Relaxed surfaces of SHf6O11 (P21/c)

Miller indices refer to the conventional cell with roughly a = 31.7 Å, b = 5.2 Å, c = 5.2 Å, beta = 97.6°. A slab's termination, or an adsorbate's site, needn't be the most stable one. Unless it was free, the lattice is the bulk crystal's, which may come from another functional.

A (201) slab (72 Hf, 132 O and 12 S atoms), relaxed in r2SCAN with the first 110 atoms held:
216
Lattice="5.1718 0 0 0 34.846 0 0 0 30.6741" pbc="T T F"
O 3.955 0.569 11.79
O 1.369 7.155 11.751
Hf 2.374 19.828 11.95
O 1.712 32.149 11.936
O 1.331 0.4 12.019
Hf 2.785 11.75 11.961
S 0.064 3.138 12.109
O 3.837 24.52 12.109
Hf 0.171 8.828 12.312
O 0.826 21.118 12.289
O 4.344 27.495 12.255
O 1.335 24.094 12.436
O 3.923 13.528 12.485
Hf 2.526 2.135 12.557
O 3.415 16.51 12.626
Hf 2.795 28.785 12.594
O 1.731 10.158 12.665
O 1.259 13.112 12.807
Hf 4.96 17.801 12.966
Hf 0.212 25.872 12.953
O 3.913 30.561 13.112
Hf 2.377 14.888 13.325
O 1.757 27.164 13.293
O 3.441 33.516 13.254
Hf 2.645 6.692 13.362
O 1.249 30.146 13.434
O 3.837 19.579 13.483
Hf 5 -0.001 13.607
O 4.345 22.555 13.631
O 0.828 16.179 13.664
S 5.108 5.69 13.81
O 1.335 19.153 13.81
O 3.841 8.427 13.9
O 3.46 11.524 13.983
Hf 2.798 23.845 13.969
Hf 2.387 31.923 13.958
O 1.217 8.259 14.129
O 3.802 1.672 14.168
Hf 4.973 12.854 14.339
Hf 0.212 20.932 14.327
O 0.874 33.253 14.313
O 1.255 1.504 14.397
S 2.522 4.241 14.486
O 3.92 25.624 14.487
O 3.414 28.598 14.632
Hf 2.415 9.932 14.689
O 1.759 22.221 14.666
O 1.251 25.198 14.813
Hf 0.06 3.239 14.935
O 3.835 14.631 14.863
O 0.855 11.261 15.042
O 4.343 17.613 15.003
Hf 4.963 29.889 14.971
O 1.327 14.216 15.185
Hf 2.797 18.905 15.343
Hf 2.374 26.976 15.331
O 3.845 31.665 15.489
O 4.317 34.619 15.632
Hf 5.112 7.795 15.739
Hf 0.209 15.992 15.703
O 0.829 28.267 15.671
O 1.337 31.249 15.811
O 3.921 20.683 15.861
Hf 2.757 1.102 15.985
O 1.758 17.282 16.042
O 3.412 23.659 16.008
S 2.649 6.793 16.188
O 1.251 20.257 16.187
O 3.917 9.53 16.277
Hf 4.96 24.949 16.347
Hf 0.199 33.027 16.335
O 4.298 12.628 16.361
O 3.955 2.776 16.545
O 1.369 9.362 16.506
Hf 2.785 13.957 16.716
Hf 2.374 22.035 16.705
O 1.712 34.356 16.691
O 1.331 2.607 16.774
S 0.064 5.345 16.864
O 3.837 26.727 16.864
O 0.826 23.325 17.044
O 4.344 29.701 17.01
Hf 0.171 11.035 17.067
O 3.923 15.734 17.24
O 1.335 26.301 17.191
Hf 2.526 4.342 17.312
Hf 2.795 30.992 17.349
O 1.731 12.364 17.42
O 3.415 18.717 17.381
O 1.259 15.319 17.562
Hf 4.96 20.008 17.721
Hf 0.212 28.079 17.708
O 3.913 32.768 17.867
O 3.441 0.877 18.009
O 1.757 29.371 18.048
Hf 2.645 8.899 18.117
Hf 2.377 17.095 18.08
O 3.837 21.786 18.238
O 1.249 32.353 18.189
Hf 5 2.206 18.362
O 0.828 18.386 18.419
O 4.345 24.762 18.386
S 5.108 7.896 18.565
O 1.335 21.36 18.565
O 3.841 10.634 18.655
O 3.46 13.731 18.738
Hf 2.798 26.052 18.724
Hf 2.387 34.13 18.713
O 3.802 3.879 18.923
O 1.217 10.466 18.884
O 4.406 25.151 7.294
O 1.619 22.312 7.658
Hf 3.156 26.517 8.044
Hf 0.401 23.752 8.247
O 3.568 31.272 8.28
O 4.086 28.284 8.376
O 4.22 20.166 8.647
O 1.768 25.129 8.584
O 1.575 27.983 8.686
S 5.131 3.567 8.924
O 1.518 17.349 9.047
O 3.538 9.284 9.081
Hf 2.833 21.512 9.1
Hf 4.879 32.557 9.078
Hf 2.559 4.541 9.171
Hf 2.634 29.732 9.165
O 3.799 6.156 9.338
O 1.323 6.207 9.353
O 3.912 34.342 9.422
O 3.976 23.274 9.544
O 1.012 31.05 9.526
Hf 0.265 18.777 9.607
S 2.52 2.058 9.789
Hf 4.879 10.63 9.778
O 1.174 34.03 9.754
O 1.611 20.156 9.936
O 3.771 26.188 9.863
Hf 2.574 7.791 9.988
O 4.202 15.336 10.082
O 1.283 23.084 10.117
Hf 0.029 27.757 10.108
Hf 0.073 0.941 10.224
O 3.833 12.336 10.168
O 0.945 9.106 10.272
O 1.182 12.033 10.437
Hf 2.708 16.578 10.524
Hf 2.406 24.751 10.614
O 3.933 29.444 10.705
Hf 5.153 5.675 10.873
Hf 0.047 13.766 10.919
O 4.191 32.258 10.879
O 3.876 18.402 10.956
O 1.024 26.147 10.96
O 1.403 29.074 11.064
Hf 2.708 33.802 11.146
O 3.452 21.405 11.193
O 1.621 15.081 11.266
O 3.919 7.38 11.54
O 1.217 18.129 11.479
S 2.657 4.606 11.592
O 4.192 10.293 11.613
Hf 4.969 22.707 11.564
Hf 0.27 30.78 11.61
O 0.979 0.741 19.061
O 1.252 3.654 19.134
S 2.515 6.428 19.082
Hf 4.901 15.1 19.064
Hf 0.202 23.173 19.11
O 3.954 27.751 19.195
O 3.55 30.8 19.408
Hf 2.464 12.078 19.528
O 1.719 24.475 19.481
O 3.769 16.806 19.61
O 4.147 19.733 19.714
O 1.296 27.478 19.718
Hf 0.019 5.359 19.801
O 0.98 13.623 19.795
Hf 5.125 32.114 19.755
O 1.239 16.436 19.969
Hf 2.766 21.13 20.06
Hf 2.463 29.302 20.15
O 3.989 33.848 20.237
O 4.226 1.928 20.402
Hf 5.099 10.094 20.451
O 1.339 33.544 20.506
Hf 5.143 18.124 20.566
O 3.889 22.797 20.557
O 0.97 30.545 20.592
Hf 2.597 3.243 20.686
O 3.561 25.724 20.739
O 1.4 19.693 20.811
Hf 0.292 0.404 20.896
S 2.652 8.976 20.885
O 3.997 11.85 20.92
O 4.16 14.831 21.148
O 1.195 22.607 21.13
Hf 4.907 27.103 21.067
O 3.849 4.828 21.321
O 1.373 4.879 21.336
O 1.26 11.538 21.252
Hf 2.613 6.494 21.503
Hf 2.538 16.149 21.509
O 1.634 1.751 21.593
Hf 0.293 13.324 21.596
Hf 2.338 24.368 21.574
O 3.654 28.532 21.627
S 0.041 7.468 21.75
O 3.597 17.897 21.988
O 0.952 25.714 22.027
O 3.403 20.751 22.09
O 1.085 17.596 22.298
O 1.604 14.609 22.394
Hf 4.77 22.128 22.427
Hf 2.016 19.364 22.63
O 3.553 23.568 23.016
O 0.766 20.729 23.38

A (001) slab (48 Hf, 88 O and 8 S atoms), relaxed in r2SCAN with the first 58 atoms held:
144
Lattice="5.1718 0 0 0 31.8836 0 0 0 26.065" pbc="T T F"
Hf 2.415 5.439 11.133
O 3.415 12.333 11.125
Hf 2.377 10.577 11.309
O 3.412 17.46 11.289
O 3.414 22.584 11.449
Hf 5.112 3.087 11.497
Hf 2.374 15.702 11.47
S 2.649 1.996 11.627
Hf 2.374 20.828 11.632
O 3.441 27.69 11.601
Hf 4.973 8.332 11.67
S 0.064 0.412 11.84
Hf 4.96 13.464 11.835
Hf 2.387 25.96 11.797
O 0.855 6.602 11.866
O 0.828 11.708 12.017
Hf 4.96 18.59 11.997
Hf 2.526 31.205 11.969
O 0.826 16.832 12.178
Hf 4.963 23.715 12.158
O 0.829 21.959 12.341
Hf 5 28.853 12.334
O 3.917 4.582 12.529
O 0.874 27.122 12.533
O 1.369 4.353 12.697
O 3.835 9.873 12.7
O 1.327 9.38 12.883
O 3.837 15.007 12.859
O 1.335 14.503 13.044
O 3.837 20.133 13.021
O 1.335 19.629 13.206
O 3.845 25.256 13.182
O 1.337 24.763 13.365
O 3.802 30.283 13.368
O 4.298 7.514 13.532
O 1.255 30.054 13.536
Hf 0.171 5.783 13.731
O 4.343 12.677 13.724
Hf 0.209 10.921 13.907
O 4.345 17.804 13.887
O 4.344 22.928 14.048
Hf 2.645 3.431 14.096
Hf 0.212 16.046 14.068
S 5.108 2.34 14.225
Hf 0.212 21.172 14.23
O 4.317 28.034 14.199
Hf 2.785 8.676 14.268
S 2.522 0.756 14.438
Hf 2.797 13.808 14.433
Hf 0.199 26.304 14.395
O 1.731 6.947 14.464
O 1.758 12.052 14.616
Hf 2.798 18.934 14.595
Hf 0.06 31.549 14.568
O 1.759 17.176 14.776
Hf 2.795 24.059 14.756
O 1.757 22.303 14.94
Hf 2.757 29.197 14.932
O 1.468 4.032 7.7
O 1.463 9.129 7.788
O 1.536 14.24 7.962
O 4.079 6.796 8.087
O 1.556 19.352 8.125
O 4.188 11.964 8.312
O 1.581 24.463 8.288
O 4.211 17.067 8.483
Hf 0.09 5.231 8.602
O 4.23 22.183 8.648
O 1.376 29.38 8.556
Hf 0.227 10.342 8.762
O 4.195 27.203 8.778
Hf 2.676 7.966 8.94
Hf 0.265 15.438 8.917
S 5.072 1.781 9.029
Hf 2.296 2.806 9.021
Hf 2.751 13.092 9.129
Hf 0.282 20.55 9.078
S 2.632 0.113 9.186
Hf 0.303 25.649 9.243
O 1.477 6.422 9.315
Hf 2.774 18.203 9.29
O 1.601 11.505 9.496
Hf 2.794 23.318 9.455
Hf 0.451 30.787 9.494
Hf 2.858 28.39 9.636
O 1.617 16.619 9.654
O 3.686 4.36 9.762
O 1.631 21.735 9.814
O 3.847 9.527 9.899
O 1.619 26.862 10.009
O 3.878 14.65 10.081
O 1.086 4.146 10.198
O 3.889 19.768 10.243
O 1.198 9.12 10.347
O 3.909 24.877 10.419
O 1.208 14.235 10.509
O 4.075 29.845 10.598
O 1.214 19.355 10.673
O 1.231 24.472 10.842
O 3.457 7.176 10.861
O 1.43 29.732 11.053
O 3.742 4.904 15.012
O 3.941 10.164 15.223
O 1.714 27.46 15.205
O 3.957 15.281 15.392
O 1.097 4.791 15.467
O 1.263 9.759 15.646
O 3.964 20.401 15.556
O 3.974 25.516 15.718
O 1.282 14.868 15.822
O 4.086 30.49 15.867
O 1.294 19.986 15.984
O 3.553 7.774 16.056
O 1.325 25.109 16.166
O 3.541 12.901 16.251
O 1.485 30.276 16.303
Hf 2.314 6.246 16.429
O 3.555 18.017 16.411
Hf 4.721 3.849 16.571
Hf 2.377 11.318 16.61
O 3.571 23.131 16.569
Hf 4.869 8.987 16.822
Hf 2.398 16.433 16.775
O 3.695 28.214 16.75
S 2.54 2.64 16.879
Hf 2.421 21.544 16.936
S 0.099 0.972 17.036
Hf 4.89 14.086 16.987
Hf 2.876 31.83 17.044
Hf 4.907 19.198 17.148
Hf 2.496 26.67 17.125
O 0.976 7.433 17.287
Hf 4.945 24.294 17.303
O 0.941 12.453 17.417
O 3.796 5.256 17.509
Hf 5.081 29.405 17.463
O 0.961 17.569 17.582
O 3.59 10.173 17.777
O 0.983 22.672 17.753
O 3.616 15.284 17.94
O 1.093 27.84 17.978
O 3.636 20.396 18.103
O 3.708 25.507 18.277
O 3.704 30.604 18.365
